Relaxed surfaces of La2YThN4 (P2/c)

Miller indices refer to the conventional cell with roughly a = 6.4 Å, b = 7.3 Å, c = 6.3 Å, beta = 109.2°. A slab's termination, or an adsorbate's site, needn't be the most stable one. Unless it was free, the lattice is the bulk crystal's, which may come from another functional.

A (10-1) slab (8 La, 16 N, 4 Th and 4 Y atoms), relaxed in r2SCAN:
32
Lattice="7.2799 0 0 0 7.3361 0 0 0 23.528" pbc="T T F"
Th 4.574 2.767 7.919
La 4.569 6.432 7.937
La 0.893 6.462 7.919
N 6.383 1.032 8.049
N 2.775 4.482 8.033
N 6.343 4.486 8.003
N 2.715 1.036 8.09
Y 0.893 2.766 8.09
N 4.563 2.674 10.24
Y 6.386 0.946 10.426
N 0.897 2.667 10.36
N 0.907 6.565 10.418
N 4.562 6.572 10.401
Th 2.707 0.953 10.473
La 2.716 4.617 10.483
La 6.392 4.624 10.485
La 0.888 2.811 13.043
La 4.564 2.817 13.045
N 2.718 0.862 13.127
N 6.372 0.869 13.11
Y 0.893 6.488 13.102
Th 4.573 6.481 13.055
N 6.383 4.767 13.168
N 2.717 4.761 13.288
Y 6.386 4.668 15.438
N 4.564 6.398 15.438
N 0.937 2.948 15.525
N 4.504 2.953 15.495
N 0.897 6.402 15.479
La 2.711 1.002 15.591
La 6.387 0.972 15.609
Th 2.706 4.667 15.609

A (10-1) slab with La2N2ThY beyond the crystal's formula (20 La, 38 N, 10 Th and 10 Y atoms), relaxed in r2SCAN:
78
Lattice="7.3361 0 0 0 14.5598 0 0 0 26.1099" pbc="T T F"
Th 2.701 2.593 7.933
La 6.563 6.457 7.925
Th 2.767 10.026 7.939
La 6.403 13.635 7.931
N 4.428 0.9 8.034
N 1.017 0.974 8.039
La 6.502 2.637 7.968
N 1.026 8.137 8.047
N 4.455 8.256 8.039
La 6.412 10.012 7.957
N 4.473 11.819 8.033
N 1.026 4.505 8.113
Y 2.716 6.507 8.078
N 1.027 11.838 8.083
Y 2.764 13.636 8.106
N 2.685 2.703 10.245
N 2.687 6.39 10.344
N 2.673 10.005 10.263
N 6.562 2.711 10.41
N 6.56 6.372 10.388
N 6.551 10.001 10.407
N 2.663 13.66 10.372
N 6.535 13.655 10.385
Y 0.935 0.88 10.5
La 4.602 0.898 10.529
Th 0.976 4.574 10.493
Y 0.946 8.187 10.492
La 4.61 8.167 10.514
La 4.605 11.845 10.531
Th 0.941 11.856 10.494
La 4.637 4.568 10.559
N 0.841 0.888 12.929
N 0.847 8.193 12.932
N 0.838 4.57 13.032
N 0.838 11.834 12.964
La 2.812 2.71 13.055
Th 6.48 2.691 13.055
N 4.786 4.57 13.078
La 2.812 6.398 13.055
Y 6.48 6.393 13.055
La 2.812 9.977 13.055
Th 6.48 9.973 13.055
N 4.787 11.834 13.146
La 2.812 13.689 13.055
Y 6.48 13.671 13.055
N 4.784 0.888 13.181
N 4.778 8.193 13.178
La 1.023 0.898 15.581
Y 4.689 0.88 15.61
La 0.987 4.568 15.551
Th 4.649 4.574 15.617
La 1.015 8.167 15.596
Y 4.679 8.187 15.618
La 1.019 11.845 15.579
Th 4.684 11.856 15.616
N 6.399 2.711 15.7
N 6.401 6.372 15.722
N 6.409 10.001 15.703
N 2.961 13.66 15.738
N 6.426 13.655 15.725
N 2.938 6.39 15.765
N 2.952 10.005 15.847
N 2.94 2.703 15.865
N 4.598 4.505 17.996
Y 2.909 6.507 18.032
N 4.597 11.838 18.027
Y 2.861 13.636 18.004
N 1.196 0.9 18.076
N 4.608 0.974 18.071
La 6.459 2.637 18.141
N 4.599 8.137 18.062
N 1.17 8.256 18.071
N 1.152 11.819 18.077
Th 2.923 2.593 18.176
La 6.398 6.457 18.185
Th 2.857 10.026 18.171
La 6.549 10.012 18.153
La 6.558 13.635 18.179

A (10-1) slab with La4 beyond the crystal's formula (20 La, 32 N, 8 Th and 8 Y atoms), relaxed in r2SCAN:
68
Lattice="7.2799 0 0 0 14.6722 0 0 0 26.1099" pbc="T T F"
La 4.583 6.7 7.939
La 0.883 6.781 7.885
La 0.918 13.54 7.936
Th 4.566 10.17 8
N 2.733 11.921 8.029
N 6.372 11.897 8.048
La 4.565 13.658 8.016
N 2.716 8.418 8.074
N 6.381 8.42 8.055
Y 0.891 10.158 8.169
N 0.918 6.551 10.309
N 4.557 6.558 10.313
N 4.56 10.036 10.282
La 6.377 4.467 10.395
N 0.901 10.029 10.403
N 0.89 13.928 10.417
N 4.58 13.948 10.42
Th 2.705 1.034 10.507
La 2.712 4.548 10.455
Th 2.702 8.302 10.529
Y 6.387 8.288 10.504
Y 6.387 0.976 10.646
N 0.91 2.658 10.58
N 4.535 2.662 10.593
La 2.718 12.012 10.595
La 6.383 11.998 10.606
N 2.703 8.167 12.949
N 6.378 8.168 12.893
N 2.713 0.831 12.973
N 6.382 0.838 13.039
Y 0.891 6.464 12.996
Th 4.577 6.468 12.996
La 0.887 2.812 13.055
La 4.571 2.812 13.055
N 2.713 4.793 13.136
N 6.382 4.786 13.071
La 0.871 10.148 13.055
La 4.575 10.148 13.055
Y 0.891 13.833 13.114
Th 4.577 13.829 13.114
N 2.703 12.13 13.161
N 6.378 12.129 13.217
N 0.91 2.966 15.53
N 4.535 2.963 15.517
Y 6.387 4.649 15.464
La 2.718 8.285 15.515
La 6.383 8.299 15.504
Th 2.705 4.59 15.602
Th 2.702 11.995 15.581
Y 6.387 12.009 15.606
La 2.712 1.076 15.654
La 6.377 1.157 15.715
N 4.58 6.349 15.69
N 0.89 6.369 15.693
N 0.901 10.267 15.707
N 4.56 10.261 15.828
N 0.918 13.746 15.801
N 4.557 13.739 15.797
Y 0.891 10.139 17.941
N 2.716 11.879 18.036
La 4.565 6.639 18.094
N 2.733 8.376 18.081
N 6.372 8.4 18.062
Th 4.566 10.127 18.11
N 6.381 11.877 18.055
La 0.918 6.757 18.174
La 0.883 13.516 18.225
La 4.583 13.597 18.171
